Relaxed point defects in Gd3Y5O12 (P1)

Each is one defect in a periodic cell, named by the atoms that it adds and removes. Nearby atoms may have rearranged, and its site needn't be the most stable one. Unless it was free, the lattice is the bulk crystal's, which may come from another functional.

One interstitial B atom (BGd12O48Y20, net moment 27 μB), relaxed in r2SCAN with the lattice free:
81
Lattice="6.1057 8.7295 0.0273 -6.122 4.4086 7.5359 -6.0142 4.3955 22.6939" pbc="T T T"
Gd 0.423 3.004 1.91
O 2.935 6.786 3.245
Gd 0.408 6.297 3.289
O -0.823 1.923 3.506
Y -3.048 2.195 3.769
O 1.107 4.197 3.855
O 0.818 7.288 5.284
O 2.749 9.485 5.542
O -2.167 3.41 5.595
Gd 0.404 9.551 5.689
O -2.035 6.196 7.102
Y -2.654 8.507 7.109
Y 0.228 6.393 7.329
O 0.958 11.126 7.304
Y 3.264 10.788 7.36
O -0.442 8.534 7.604
O -3.489 7.749 9.044
O -2.267 3.37 9.114
O 2.633 9.411 9.055
Y -2.623 5.592 9.204
O -4.871 5.159 9.306
Gd 0.307 9.9 9.282
O -0.279 5.457 9.354
O -1.163 12.051 9.614
B -1.812 10.912 10.313
O -0.307 8.409 10.818
Y -2.649 8.602 10.995
Y -5.887 4.298 11.184
O 1.271 11.014 11.182
O -2.247 6.363 11.293
Gd 0.039 9.828 12.721
O -4.849 5.388 12.84
Y -6.079 7.291 12.979
O -0.81 12.102 13.041
O -2.194 9.447 13.082
Y -2.99 11.664 13.051
Gd -2.612 5.199 13.215
O -5.224 8.626 14.561
Y -5.675 4.142 14.669
O 1.052 10.577 14.677
O -1.991 6.741 14.792
O -6.692 6.14 14.947
Gd -2.999 8.761 15.114
O -3.625 11.047 15.108
O -3.475 4.24 15.201
Y -6.066 7.665 16.511
O -0.383 12.189 16.671
O -1.734 9.568 16.875
O -3.848 7.532 16.966
Gd -2.624 11.765 17.03
O -6.358 6.479 18.423
Gd -2.629 15.041 18.413
O -3.81 10.596 18.619
Y -2.76 8.6 18.694
Y 0.27 12.978 18.709
Y -6.007 10.818 18.894
O -1.997 12.889 19.004
O -8.367 7.359 20.39
O -1.724 9.687 20.425
O -3.817 7.665 20.515
Y -2.997 11.578 20.531
Y -6.033 7.24 20.553
O -5.19 5.059 20.728
O -6.385 9.45 20.657
O -5.166 12.15 20.747
O -2.145 13.024 22.092
Y -8.919 6.514 22.408
Y -5.878 10.795 22.4
O -3.645 10.472 22.471
Gd -6.03 4.412 22.701
O -6.634 6.685 22.674
Y -3.165 12.179 23.867
O -6.493 9.463 24.175
O -5.355 12.176 24.212
Gd -8.716 10.019 24.33
Y -5.668 14.447 24.335
O -3.346 14.364 24.462
O -9.685 8.713 25.923
O -7.804 10.988 26.316
O -5.293 15.17 26.466
Gd -9.065 9.877 27.898
